Relaxed structures from a DFT study of Ru at the Σ3 (110) twist grain boundary in bcc Mo

They can include metastable forms and reference structures, such as a clean host or a free molecule. Learned potentials proposed many of the starting structures, and made any amorphous part.

A periodic cell (155 Mo and 1 Ru atoms), relaxed in r2SCAN with the first 24 atoms held:
156
Lattice="7.7178 5.4573 0 -7.7178 5.4573 0 -1.2939 -1.0299 29.1011" pbc="T T T"
Mo -3.859 4.106 0.008
Mo 3.859 4.106 0.008
Mo -3.859 6.834 0.008
Mo 3.859 6.834 0.008
Mo -1.278 2.285 0.075
Mo 1.276 3.164 0.08
Mo -1.278 5.014 0.075
Mo 6.44 5.014 0.075
Mo -6.442 5.892 0.08
Mo 1.276 5.893 0.08
Mo -1.278 7.742 0.075
Mo 1.276 8.621 0.08
Mo -3.873 1.317 26.81
Mo 1.288 2.204 26.816
Mo -3.873 4.046 26.81
Mo 3.845 4.046 26.81
Mo -6.43 4.932 26.816
Mo 1.288 4.933 26.816
Mo -3.873 6.774 26.81
Mo 1.288 7.661 26.816
Mo -1.293 0.379 26.88
Mo -1.293 3.108 26.88
Mo -1.293 5.836 26.88
Mo -1.293 8.565 26.88
Mo 0.002 1.356 2.288
Mo 2.576 2.271 2.274
Mo -2.572 3.175 2.275
Mo 0.002 4.084 2.287
Mo -5.141 4.999 2.275
Mo 2.576 4.999 2.275
Mo -2.572 5.903 2.274
Mo 5.146 5.903 2.274
Mo 0.002 6.813 2.288
Mo 2.576 7.728 2.274
Mo -2.572 8.632 2.275
Mo 0.002 9.542 2.287
Mo -1.285 2.264 4.504
Mo 1.29 3.169 4.504
Mo -3.856 4.081 4.498
Mo 3.862 4.081 4.497
Mo -1.285 4.994 4.505
Mo 6.433 4.994 4.505
Mo -6.427 5.897 4.503
Mo 1.291 5.897 4.504
Mo -3.856 6.811 4.499
Mo 3.862 6.81 4.499
Mo -1.285 7.722 4.504
Mo 1.29 8.626 4.504
Mo 0.004 1.348 6.736
Mo 2.58 2.256 6.734
Mo -2.572 3.168 6.734
Mo 0.004 4.075 6.734
Mo -5.139 4.985 6.736
Mo 2.578 4.984 6.736
Mo -2.571 5.895 6.734
Mo 5.145 5.896 6.733
Mo 0.004 6.805 6.736
Mo 2.579 7.714 6.735
Mo -2.572 8.624 6.734
Mo 0.004 9.533 6.734
Mo -1.283 2.254 8.961
Mo 1.291 3.16 8.965
Mo -3.854 4.073 8.972
Mo 3.862 4.071 8.968
Mo -1.285 4.983 8.967
Mo 6.434 4.983 8.963
Mo -6.424 5.888 8.963
Mo 1.291 5.887 8.963
Mo -3.855 6.799 8.973
Mo 3.863 6.801 8.969
Mo -1.284 7.712 8.965
Mo 1.292 8.616 8.969
Mo 0.008 1.337 11.175
Mo 2.583 2.25 11.193
Mo -2.572 3.16 11.199
Mo 0.006 4.064 11.176
Mo -5.133 4.982 11.204
Mo 2.576 4.98 11.192
Mo -2.561 5.882 11.206
Mo 5.148 5.883 11.187
Mo -0.002 6.788 11.188
Mo 2.576 7.706 11.189
Mo -2.571 8.61 11.194
Mo 0.007 9.526 11.178
Mo -1.264 2.257 13.367
Mo 1.28 3.146 13.392
Mo -1.301 4.979 13.442
Mo 6.449 4.988 13.383
Mo -6.434 5.872 13.39
Mo 1.269 5.866 13.383
Mo -1.266 7.732 13.382
Mo 1.29 8.595 13.393
Mo -3.846 4.047 13.452
Mo 3.863 4.064 13.455
Mo -3.842 6.787 13.48
Mo 3.863 6.792 13.454
Mo -0.014 1.335 15.683
Mo -2.569 2.241 15.727
Mo 0.006 4.044 15.662
Mo 5.139 4.972 15.741
Mo -5.149 5.861 15.745
Mo 2.581 5.863 15.746
Mo -0.024 6.773 15.687
Mo -2.58 7.711 15.746
Mo 0 9.51 15.682
Mo -5.116 3.145 15.753
Mo 2.592 3.122 15.755
Ru -2.609 5.013 15.781
Mo -1.287 0.412 17.938
Mo 1.281 2.233 17.935
Mo -1.3 3.16 17.918
Mo 3.859 4.048 17.949
Mo -6.433 4.961 17.94
Mo 1.281 4.963 17.939
Mo -3.852 6.764 17.943
Mo 3.863 6.782 17.945
Mo 1.283 7.69 17.936
Mo -1.288 8.591 17.941
Mo -3.867 4.038 17.962
Mo -1.273 5.871 17.95
Mo -0.008 1.325 20.148
Mo -2.571 2.229 20.161
Mo -5.15 3.131 20.168
Mo 2.572 3.128 20.157
Mo -0.003 4.045 20.155
Mo -2.571 4.958 20.158
Mo 5.146 4.959 20.162
Mo -5.148 5.861 20.159
Mo 2.57 5.86 20.16
Mo 0 6.777 20.165
Mo -2.572 7.686 20.161
Mo -0.003 9.504 20.157
Mo -1.289 0.401 22.398
Mo -3.861 1.314 22.394
Mo 1.28 2.217 22.391
Mo -1.289 3.13 22.399
Mo -3.861 4.043 22.392
Mo 3.856 4.043 22.392
Mo -6.439 4.949 22.39
Mo 1.281 4.944 22.391
Mo -1.29 5.858 22.398
Mo -3.861 6.771 22.393
Mo 1.28 7.673 22.389
Mo -1.289 8.588 22.401
Mo -0.007 1.309 24.616
Mo -2.575 2.213 24.615
Mo -5.151 3.128 24.606
Mo 2.566 3.127 24.605
Mo -7.724 4.038 24.615
Mo -0.006 4.038 24.615
Mo -2.575 4.941 24.617
Mo 5.142 4.941 24.616
Mo -5.152 5.856 24.605
Mo 2.567 5.856 24.605
Mo -0.006 6.766 24.616
Mo -2.576 7.67 24.615

A periodic cell (155 Mo and 1 Ru atoms), relaxed in r2SCAN with the first 24 atoms held:
156
Lattice="7.7178 5.4573 0 -7.7178 5.4573 0 -1.2939 -1.0299 29.1011" pbc="T T T"
Mo -3.859 4.106 0.008
Mo 3.859 4.106 0.008
Mo -3.859 6.834 0.008
Mo 3.859 6.834 0.008
Mo -1.278 2.285 0.075
Mo 1.276 3.164 0.08
Mo -1.278 5.014 0.075
Mo 6.44 5.014 0.075
Mo -6.442 5.892 0.08
Mo 1.276 5.893 0.08
Mo -1.278 7.742 0.075
Mo 1.276 8.621 0.08
Mo -3.873 1.317 26.81
Mo 1.288 2.204 26.816
Mo -3.873 4.046 26.81
Mo 3.845 4.046 26.81
Mo -6.43 4.932 26.816
Mo 1.288 4.933 26.816
Mo -3.873 6.774 26.81
Mo 1.288 7.661 26.816
Mo -1.293 0.379 26.88
Mo -1.293 3.108 26.88
Mo -1.293 5.836 26.88
Mo -1.293 8.565 26.88
Mo 0 1.361 2.286
Mo 2.575 2.276 2.275
Mo -2.574 3.18 2.274
Mo 0 4.09 2.288
Mo -5.143 5.004 2.274
Mo 2.575 5.005 2.274
Mo -2.573 5.909 2.275
Mo 5.144 5.909 2.275
Mo 0 6.819 2.287
Mo 2.574 7.733 2.275
Mo -2.573 8.637 2.274
Mo 0 9.548 2.288
Mo -1.288 2.275 4.504
Mo 1.287 3.179 4.504
Mo -3.859 4.092 4.499
Mo 3.859 4.092 4.498
Mo -1.288 5.005 4.503
Mo 6.43 5.004 4.504
Mo -6.431 5.908 4.504
Mo 1.288 5.907 4.504
Mo -3.858 6.823 4.499
Mo 3.858 6.818 4.499
Mo -1.288 7.733 4.505
Mo 1.287 8.636 4.502
Mo -0.002 1.363 6.738
Mo 2.575 2.272 6.734
Mo -2.578 3.184 6.726
Mo -0.001 4.091 6.734
Mo -5.142 5 6.728
Mo 2.57 4.994 6.741
Mo -2.577 5.913 6.733
Mo 5.141 5.911 6.732
Mo -0.001 6.821 6.732
Mo 2.575 7.728 6.735
Mo -2.573 8.647 6.739
Mo -0.002 9.549 6.734
Mo -6.425 5.902 8.949
Mo -1.297 2.281 8.95
Mo 1.274 3.162 8.979
Mo -3.86 4.092 8.968
Mo 3.857 4.092 8.969
Mo -1.288 5.001 8.961
Mo 6.44 5.022 8.981
Mo 1.285 5.908 8.962
Mo -3.865 6.82 8.969
Mo 3.86 6.821 8.968
Mo -1.289 7.733 8.962
Mo 1.284 8.64 8.96
Ru -0.004 1.367 11.167
Mo 2.583 2.275 11.19
Mo -2.562 3.171 11.184
Mo -0.002 4.105 11.174
Mo -5.163 5.012 11.184
Mo 2.561 4.995 11.184
Mo -2.577 5.908 11.188
Mo 5.13 5.907 11.19
Mo -0.002 6.823 11.177
Mo 2.573 7.731 11.188
Mo -2.568 8.645 11.183
Mo -0.002 9.539 11.174
Mo 6.457 5.037 13.348
Mo -1.285 2.322 13.392
Mo 1.259 3.153 13.354
Mo -3.862 4.077 13.444
Mo 3.857 4.077 13.446
Mo -1.278 5.021 13.377
Mo -6.437 5.873 13.395
Mo 1.277 5.894 13.384
Mo -3.866 6.808 13.441
Mo 3.862 6.804 13.442
Mo -1.28 7.756 13.38
Mo 1.276 8.627 13.382
Mo -0.003 1.309 15.676
Mo -2.586 2.21 15.744
Mo -5.14 3.102 15.746
Mo 2.571 3.105 15.734
Mo -0.001 4.039 15.672
Mo -2.585 4.94 15.738
Mo 5.138 4.939 15.726
Mo 2.58 5.833 15.748
Mo -0.003 6.768 15.676
Mo -2.587 7.668 15.74
Mo -0.005 9.498 15.672
Mo -5.139 5.835 15.752
Mo -1.288 0.385 17.936
Mo 1.28 2.213 17.936
Mo -1.288 3.115 17.939
Mo 3.857 4.025 17.946
Mo -6.437 4.94 17.939
Mo 1.28 4.94 17.937
Mo -1.288 5.843 17.939
Mo -3.862 6.755 17.948
Mo 3.857 6.752 17.949
Mo 1.28 7.67 17.939
Mo -1.289 8.572 17.937
Mo -3.861 4.025 17.952
Mo -0.006 1.299 20.155
Mo -2.574 2.211 20.163
Mo -5.151 3.115 20.161
Mo 2.567 3.115 20.16
Mo -0.005 4.028 20.156
Mo -2.574 4.94 20.161
Mo 5.144 4.94 20.161
Mo -5.151 5.845 20.162
Mo 2.567 5.844 20.161
Mo -0.005 6.757 20.156
Mo -2.574 7.669 20.161
Mo -0.006 9.486 20.156
Mo -1.291 0.389 22.399
Mo -3.863 1.302 22.393
Mo 1.278 2.205 22.392
Mo -1.29 3.118 22.398
Mo -3.863 4.031 22.393
Mo 3.855 4.031 22.392
Mo -6.44 4.934 22.392
Mo 1.278 4.934 22.392
Mo -1.29 5.847 22.399
Mo -3.863 6.76 22.392
Mo 1.278 7.663 22.392
Mo -1.291 8.575 22.398
Mo -0.008 1.303 24.616
Mo -2.576 2.206 24.616
Mo -5.152 3.121 24.605
Mo 2.565 3.121 24.605
Mo -7.725 4.031 24.616
Mo -0.008 4.032 24.616
Mo -2.576 4.935 24.616
Mo 5.141 4.934 24.616
Mo -5.152 5.849 24.605
Mo 2.566 5.85 24.605
Mo -0.008 6.76 24.616
Mo -2.576 7.663 24.616

A slab (155 Mo and 1 Ru atoms), relaxed in r2SCAN with the first 24 atoms held:
156
Lattice="7.7178 5.4573 0 -7.7178 5.4573 0 0 0 39.62" pbc="T T F"
Mo 1.286 2.173 17.513
Mo -3.873 4.019 17.513
Mo 3.845 4.019 17.513
Mo -6.432 4.901 17.513
Mo 1.286 4.902 17.513
Mo -3.873 6.747 17.513
Mo 3.845 6.748 17.513
Mo 1.286 7.63 17.513
Mo -1.294 3.096 17.575
Mo -1.294 5.824 17.575
Mo 6.424 5.825 17.575
Mo -1.294 8.553 17.575
Mo 2.565 3.096 19.814
Mo -5.153 5.824 19.814
Mo 2.565 5.825 19.814
Mo 2.565 8.553 19.814
Mo -0.017 2.171 19.882
Mo -2.57 4.021 19.882
Mo 5.148 4.021 19.882
Mo -0.017 4.9 19.882
Mo -2.57 6.75 19.882
Mo 5.148 6.75 19.882
Mo -0.017 7.628 19.882
Mo -0.017 10.357 19.882
Mo -0.008 1.279 6.5
Mo -2.58 2.185 6.5
Mo 2.565 3.096 6.5
Mo -0.008 4.008 6.5
Mo -2.58 4.914 6.5
Mo 5.138 4.914 6.5
Mo -5.153 5.825 6.5
Mo 2.565 5.825 6.5
Mo -0.008 6.736 6.5
Mo -2.58 7.643 6.5
Mo 2.565 8.554 6.5
Mo -0.008 9.465 6.5
Mo 1.279 2.187 8.619
Mo -1.294 3.096 8.62
Mo -3.866 4.006 8.619
Mo 3.851 4.006 8.619
Mo -6.439 4.915 8.619
Mo 1.279 4.915 8.619
Mo -1.294 5.825 8.62
Mo 6.424 5.825 8.62
Mo -3.866 6.735 8.619
Mo 3.851 6.735 8.619
Mo 1.279 7.644 8.619
Mo -1.294 8.554 8.62
Mo -0.009 1.277 10.858
Mo -2.579 2.187 10.858
Mo 2.565 3.096 10.859
Mo -0.009 4.005 10.858
Mo -2.579 4.916 10.858
Mo 5.139 4.916 10.858
Mo -5.153 5.825 10.859
Mo 2.565 5.825 10.859
Mo -0.009 6.734 10.858
Mo -2.579 7.644 10.858
Mo 2.565 8.554 10.859
Mo -0.009 9.463 10.858
Mo 1.277 2.184 13.09
Mo -1.294 3.096 13.097
Mo -3.865 4.009 13.09
Mo 3.853 4.009 13.09
Mo -6.44 4.912 13.09
Mo 1.277 4.912 13.09
Mo -1.294 5.825 13.097
Mo 6.424 5.825 13.097
Mo -3.865 6.737 13.09
Mo 3.853 6.737 13.09
Mo 1.277 7.641 13.09
Mo -1.294 8.554 13.097
Mo -0.009 1.279 15.316
Mo -2.578 2.184 15.316
Mo 2.565 3.096 15.305
Mo -0.009 4.008 15.316
Mo -2.578 4.913 15.316
Mo 5.14 4.913 15.316
Mo -5.152 5.825 15.305
Mo 2.565 5.825 15.305
Mo -0.009 6.737 15.316
Mo -2.578 7.641 15.316
Mo 2.565 8.553 15.304
Mo -0.009 9.465 15.316
Mo 1.281 1.279 22.078
Mo -1.294 3.096 22.089
Mo 1.281 4.008 22.077
Mo -3.868 4.913 22.078
Mo 3.849 4.913 22.078
Mo -1.294 5.825 22.088
Mo 6.424 5.825 22.089
Mo 1.281 6.737 22.078
Mo -3.868 7.642 22.077
Mo 3.849 7.641 22.077
Mo -1.294 8.553 22.089
Mo 1.282 9.465 22.077
Mo -0.005 2.184 24.304
Mo 2.566 3.097 24.3
Mo -2.582 4.008 24.303
Mo 5.136 4.009 24.305
Mo -0.006 4.912 24.306
Mo -5.153 5.825 24.298
Mo 2.565 5.825 24.299
Mo -2.582 6.737 24.306
Mo 5.136 6.738 24.306
Mo -0.006 7.641 24.305
Mo 2.566 8.554 24.3
Mo -0.006 10.369 24.306
Mo 1.28 1.276 26.535
Mo -1.294 3.097 26.537
Mo 1.281 4.006 26.534
Mo -3.867 4.916 26.536
Mo 3.849 4.916 26.535
Mo -1.294 5.824 26.534
Mo 6.424 5.824 26.533
Mo 1.28 6.734 26.534
Mo -3.868 7.646 26.533
Mo 3.85 7.645 26.534
Mo -1.293 8.554 26.535
Mo 1.28 9.461 26.534
Mo -0.005 2.183 28.758
Mo 2.567 3.099 28.762
Mo -2.58 4.007 28.774
Mo 5.138 4.006 28.763
Mo -0.006 4.916 28.764
Mo -5.156 5.828 28.756
Mo 2.568 5.829 28.767
Mo -2.579 6.736 28.764
Mo 5.138 6.734 28.764
Mo -0.011 7.64 28.768
Mo 2.564 8.553 28.762
Mo -0.009 10.37 28.764
Mo 1.279 1.278 31.014
Mo -1.275 3.082 30.99
Mo 1.278 4.011 31.008
Mo -3.885 4.93 30.991
Mo 3.852 4.918 31.008
Mo -1.299 5.82 31.012
Mo 6.419 5.824 31.009
Mo 1.279 6.735 31.008
Mo -3.862 7.645 31.01
Mo 3.856 7.649 31.013
Mo -1.294 8.551 31.008
Mo 1.28 9.459 31.008
Ru -2.579 4.008 33.024
Mo -0.02 2.196 33.106
Mo 2.569 3.097 33.132
Mo 5.138 4.007 33.145
Mo 0 4.933 33.142
Mo -5.14 5.816 33.107
Mo 2.566 5.837 33.141
Mo 5.122 6.717 33.143
Mo -2.564 6.753 33.144
Mo -0.008 7.632 33.141
Mo 2.559 8.538 33.141
Mo -0.011 10.372 33.131

A slab (156 Mo and 1 Ru atoms), relaxed in r2SCAN with the first 24 atoms held:
157
Lattice="7.7178 5.4573 0 -7.7178 5.4573 0 0 0 39.62" pbc="T T F"
Mo 1.286 2.173 17.513
Mo -3.873 4.019 17.513
Mo 3.845 4.019 17.513
Mo -6.432 4.901 17.513
Mo 1.286 4.902 17.513
Mo -3.873 6.747 17.513
Mo 3.845 6.748 17.513
Mo 1.286 7.63 17.513
Mo -1.294 3.096 17.575
Mo -1.294 5.824 17.575
Mo 6.424 5.825 17.575
Mo -1.294 8.553 17.575
Mo 2.565 3.096 19.814
Mo -5.153 5.824 19.814
Mo 2.565 5.825 19.814
Mo 2.565 8.553 19.814
Mo -0.017 2.171 19.882
Mo -2.57 4.021 19.882
Mo 5.148 4.021 19.882
Mo -0.017 4.9 19.882
Mo -2.57 6.75 19.882
Mo 5.148 6.75 19.882
Mo -0.017 7.628 19.882
Mo -0.017 10.357 19.882
Mo -0.008 1.278 6.5
Mo -2.58 2.184 6.5
Mo 2.565 3.095 6.501
Mo -0.008 4.006 6.5
Mo -2.58 4.913 6.5
Mo 5.138 4.913 6.5
Mo -5.153 5.824 6.501
Mo 2.565 5.824 6.501
Mo -0.008 6.735 6.5
Mo -2.58 7.641 6.5
Mo 2.565 8.553 6.501
Mo -0.008 9.463 6.5
Mo 1.279 2.186 8.619
Mo -1.294 3.095 8.621
Mo -3.866 4.005 8.619
Mo 3.851 4.005 8.619
Mo -6.439 4.914 8.619
Mo 1.279 4.914 8.619
Mo -1.294 5.824 8.621
Mo 6.424 5.824 8.621
Mo -3.866 6.734 8.619
Mo 3.851 6.733 8.619
Mo 1.279 7.643 8.619
Mo -1.294 8.553 8.621
Mo -0.009 1.276 10.858
Mo -2.579 2.186 10.858
Mo 2.565 3.095 10.859
Mo -0.009 4.005 10.858
Mo -2.579 4.915 10.858
Mo 5.139 4.915 10.858
Mo -5.153 5.824 10.859
Mo 2.565 5.824 10.859
Mo -0.009 6.733 10.858
Mo -2.579 7.643 10.858
Mo 2.565 8.553 10.859
Mo -0.009 9.462 10.858
Mo 1.277 2.183 13.09
Mo -1.294 3.095 13.097
Mo -3.865 4.008 13.09
Mo 3.853 4.008 13.09
Mo -6.441 4.912 13.09
Mo 1.277 4.912 13.09
Mo -1.294 5.824 13.097
Mo 6.424 5.824 13.097
Mo -3.865 6.737 13.09
Mo 3.853 6.737 13.09
Mo 1.277 7.64 13.09
Mo -1.294 8.553 13.097
Mo -0.009 1.279 15.316
Mo -2.578 2.184 15.316
Mo 2.565 3.096 15.304
Mo -0.009 4.008 15.316
Mo -2.578 4.912 15.316
Mo 5.14 4.913 15.316
Mo -5.153 5.824 15.305
Mo 2.565 5.824 15.305
Mo -0.009 6.736 15.316
Mo -2.578 7.641 15.316
Mo 2.565 8.553 15.304
Mo -0.009 9.465 15.316
Mo 1.28 1.281 22.08
Mo -1.295 3.096 22.09
Mo 1.279 4.009 22.078
Mo -3.869 4.914 22.08
Mo 3.848 4.914 22.081
Mo -1.294 5.826 22.089
Mo 6.423 5.825 22.088
Mo 1.28 6.738 22.078
Mo -3.869 7.642 22.076
Mo 3.849 7.642 22.076
Mo -1.294 8.554 22.092
Mo 1.28 9.467 22.077
Mo -0.008 2.183 24.303
Mo 2.563 3.097 24.304
Mo -2.584 4.009 24.302
Mo 5.134 4.009 24.305
Mo -0.007 4.914 24.304
Mo -5.153 5.827 24.299
Mo 2.564 5.826 24.296
Mo -2.583 6.738 24.309
Mo 5.136 6.739 24.308
Mo -0.007 7.644 24.304
Mo 2.563 8.554 24.302
Mo -0.007 10.371 24.307
Mo 1.279 1.277 26.538
Mo -1.293 3.101 26.539
Mo 1.282 4.005 26.53
Mo -3.872 4.918 26.538
Mo 3.849 4.917 26.538
Mo -1.3 5.828 26.53
Mo 6.421 5.824 26.536
Mo 1.276 6.732 26.539
Mo -3.87 7.647 26.536
Mo 3.848 7.646 26.532
Mo -1.297 8.556 26.538
Mo 1.279 9.466 26.536
Mo -0.016 2.181 28.757
Mo 2.558 3.099 28.758
Mo -2.586 4.001 28.758
Mo 5.134 4.005 28.773
Mo -0.01 4.917 28.78
Mo -5.153 5.83 28.771
Mo 2.566 5.834 28.756
Mo -2.577 6.736 28.759
Mo 5.134 6.735 28.766
Mo -0.005 7.652 28.757
Mo 2.564 8.557 28.764
Mo -0.011 10.374 28.768
Mo 1.274 1.287 31.018
Mo -1.304 3.086 31.006
Mo 1.258 4.017 30.968
Mo -3.858 4.922 31.011
Mo 3.837 4.912 31.011
Mo -1.28 5.819 30.967
Mo 6.418 5.819 31.006
Mo 1.283 6.749 31.007
Mo -3.869 7.646 31.014
Mo 3.848 7.646 31.008
Mo -1.294 8.549 31.018
Mo 1.279 9.473 31.006
Mo -0.019 2.186 33.134
Mo -2.578 4.005 33.131
Mo -0.01 4.917 33.098
Mo 2.557 5.831 33.132
Mo 5.118 6.689 33.142
Mo -0.002 7.647 33.135
Mo 2.579 8.604 33.142
Mo -0.011 10.374 33.15
Mo 2.536 3.122 33.199
Mo 5.133 4.01 33.212
Mo -5.154 5.825 33.213
Mo -2.557 6.714 33.198
Ru -3.872 7.645 34.929
